Relaxed structures: TiN(001) on NbN(001) (rock salt structure)

The metal film is strained to fit the substrate, and the learned potential PET-MAD placed it. DFT then relaxed the substrate's upper half and the film's two nearest planes, with the rest of the film rigid.

The substrate's slab alone (32 N and 32 Nb atoms), relaxed in r2SCAN+rVV10:
64
Lattice="6.2269 6.2269 0 -6.2269 6.2269 0 0 0 27.0301" pbc="T T F"
N 1.54 1.564 5.5
N -1.573 4.677 5.5
N 1.54 4.677 5.5
N 4.653 4.677 5.5
N -1.573 7.791 5.5
N 1.54 7.791 5.5
N 4.653 7.791 5.5
N 1.54 10.904 5.5
Nb -0.018 3.12 5.794
Nb 3.095 3.12 5.794
Nb -3.132 6.233 5.794
Nb -0.018 6.233 5.794
Nb 3.095 6.233 5.794
Nb 6.209 6.233 5.794
Nb -0.018 9.346 5.794
Nb 3.095 9.346 5.794
N 0 0 7.846
Nb -1.557 1.557 7.847
Nb 1.557 1.557 7.847
N -3.113 3.114 7.846
N 0 3.114 7.846
N 3.114 3.114 7.846
Nb -4.67 4.67 7.847
Nb -1.557 4.67 7.847
Nb 1.557 4.67 7.847
Nb 4.67 4.67 7.847
N -3.113 6.227 7.846
N 0 6.227 7.846
N 3.113 6.227 7.846
Nb -1.557 7.784 7.847
Nb 1.557 7.784 7.847
N 0 9.34 7.846
N -1.558 1.722 10.039
N -1.559 4.517 10.037
N -4.677 4.832 10.035
N 1.554 4.832 10.041
N -4.674 7.627 10.034
N 1.556 7.63 10.041
N -1.563 7.943 10.039
N -1.557 10.74 10.042
Nb 0.156 3.115 10.147
Nb -2.963 6.227 10.143
Nb 6.062 6.232 10.136
Nb 2.952 3.113 10.164
Nb -0.16 6.231 10.162
Nb 3.275 6.231 10.155
Nb 0.154 9.345 10.155
Nb 2.954 9.35 10.159
Nb 1.591 1.625 12.114
Nb 1.574 4.647 12.115
Nb -1.545 4.719 12.114
Nb 4.64 4.704 12.116
Nb 4.631 7.745 12.114
Nb -1.544 7.751 12.114
Nb 1.565 7.811 12.116
Nb 1.58 10.836 12.114
N -3.085 3.115 12.443
N -0.015 3.111 12.401
N -6.207 6.231 12.359
N -3.131 6.231 12.415
N 0.023 6.23 12.435
N -0.013 9.348 12.42
N 3.086 6.228 12.452
N -3.081 9.346 12.455

The substrate's slab alone (32 N and 32 Nb atoms), relaxed in r2SCAN+rVV10:
64
Lattice="6.2269 6.2269 0 -6.2269 6.2269 0 0 0 27.0301" pbc="T T F"
N 1.54 1.564 5.5
N -1.573 4.677 5.5
N 1.54 4.677 5.5
N 4.653 4.677 5.5
N -1.573 7.791 5.5
N 1.54 7.791 5.5
N 4.653 7.791 5.5
N 1.54 10.904 5.5
Nb -0.018 3.12 5.794
Nb 3.095 3.12 5.794
Nb -3.132 6.233 5.794
Nb -0.018 6.233 5.794
Nb 3.095 6.233 5.794
Nb 6.209 6.233 5.794
Nb -0.018 9.346 5.794
Nb 3.095 9.346 5.794
N 0 0 7.846
Nb -1.557 1.557 7.847
Nb 1.557 1.557 7.847
N -3.113 3.114 7.846
N 0 3.114 7.846
N 3.114 3.114 7.846
Nb -4.67 4.67 7.847
Nb -1.557 4.67 7.847
Nb 1.557 4.67 7.847
Nb 4.67 4.67 7.847
N -3.113 6.227 7.846
N 0 6.227 7.846
N 3.113 6.227 7.846
Nb -1.557 7.784 7.847
Nb 1.557 7.784 7.847
N 0 9.34 7.846
N 1.548 1.554 10.06
N -1.566 4.667 10.06
N 1.548 4.667 10.06
N 4.661 4.667 10.06
N -1.565 7.781 10.06
N 1.548 7.781 10.06
N 4.661 7.781 10.06
N 1.548 10.894 10.06
Nb -0.01 3.108 10.234
Nb 3.103 3.108 10.234
Nb -3.124 6.221 10.234
Nb -0.01 6.221 10.233
Nb 3.103 6.221 10.234
Nb 6.216 6.221 10.233
Nb -0.01 9.335 10.234
Nb 3.103 9.335 10.234
Nb -1.567 4.654 12.179
Nb 1.547 4.654 12.179
Nb -4.68 7.768 12.179
Nb -1.567 7.768 12.179
Nb 1.547 7.768 12.179
Nb 4.66 7.768 12.179
Nb -1.567 10.881 12.179
Nb 1.547 10.881 12.179
N -0.009 3.1 12.508
N -3.122 6.214 12.508
N -0.009 6.214 12.507
N 3.105 6.214 12.508
N -3.122 9.327 12.509
N -0.009 9.327 12.508
N 3.105 9.327 12.509
N -0.009 12.441 12.507

The strained film alone (36 N and 36 Ti atoms), relaxed in r2SCAN+rVV10:
72
Lattice="6.2269 6.2269 0 -6.2269 6.2269 0 0 0 27.0301" pbc="T T F"
N 0.102 4.015 14.604
N -1.973 6.091 14.604
N 2.178 6.091 14.604
N -4.049 8.166 14.604
N 0.102 8.166 14.604
N 4.254 8.166 14.604
N -1.973 10.242 14.604
N 2.178 10.242 14.604
N 0.102 12.318 14.604
Ti 0.103 1.94 14.769
Ti -1.973 4.015 14.769
Ti 2.178 4.015 14.769
Ti -4.049 6.091 14.769
Ti 0.103 6.091 14.769
Ti 4.254 6.091 14.769
Ti -1.973 8.166 14.769
Ti 2.178 8.166 14.769
Ti 0.103 10.242 14.769
N 0.103 1.94 16.782
N -1.973 4.015 16.782
Ti 0.103 4.016 16.786
N 2.178 4.015 16.782
N -4.049 6.091 16.782
Ti -1.973 6.091 16.786
N 0.103 6.091 16.782
Ti 2.178 6.091 16.786
N 4.254 6.091 16.782
Ti -4.049 8.167 16.786
N -1.973 8.167 16.782
Ti 0.103 8.167 16.786
N 2.178 8.167 16.782
Ti 4.254 8.167 16.786
Ti -1.973 10.242 16.786
N 0.103 10.242 16.782
Ti 2.178 10.242 16.786
Ti 0.103 12.318 16.786
Ti 0.102 1.939 18.92
Ti -1.974 4.015 18.92
N 0.102 4.015 18.92
Ti 2.178 4.015 18.92
Ti -4.049 6.09 18.92
N -1.974 6.09 18.92
Ti 0.102 6.09 18.92
N 2.178 6.09 18.92
Ti 4.253 6.09 18.92
N -4.049 8.166 18.92
Ti -1.974 8.166 18.92
N 0.102 8.166 18.92
Ti 2.178 8.166 18.92
N 4.253 8.166 18.92
N -1.974 10.241 18.92
Ti 0.102 10.242 18.92
N 2.178 10.241 18.92
N 0.102 12.317 18.92
N 0.102 1.939 21.032
N -1.974 4.015 21.032
Ti 0.102 4.015 21.032
N 2.178 4.015 21.032
N -4.049 6.09 21.032
Ti -1.974 6.09 21.032
N 0.102 6.09 21.032
Ti 2.178 6.09 21.032
N 4.253 6.09 21.032
Ti -4.049 8.166 21.032
N -1.974 8.166 21.032
Ti 0.102 8.166 21.032
N 2.178 8.166 21.032
Ti 4.253 8.166 21.032
Ti -1.974 10.241 21.032
N 0.102 10.242 21.032
Ti 2.178 10.241 21.032
Ti 0.102 12.317 21.032
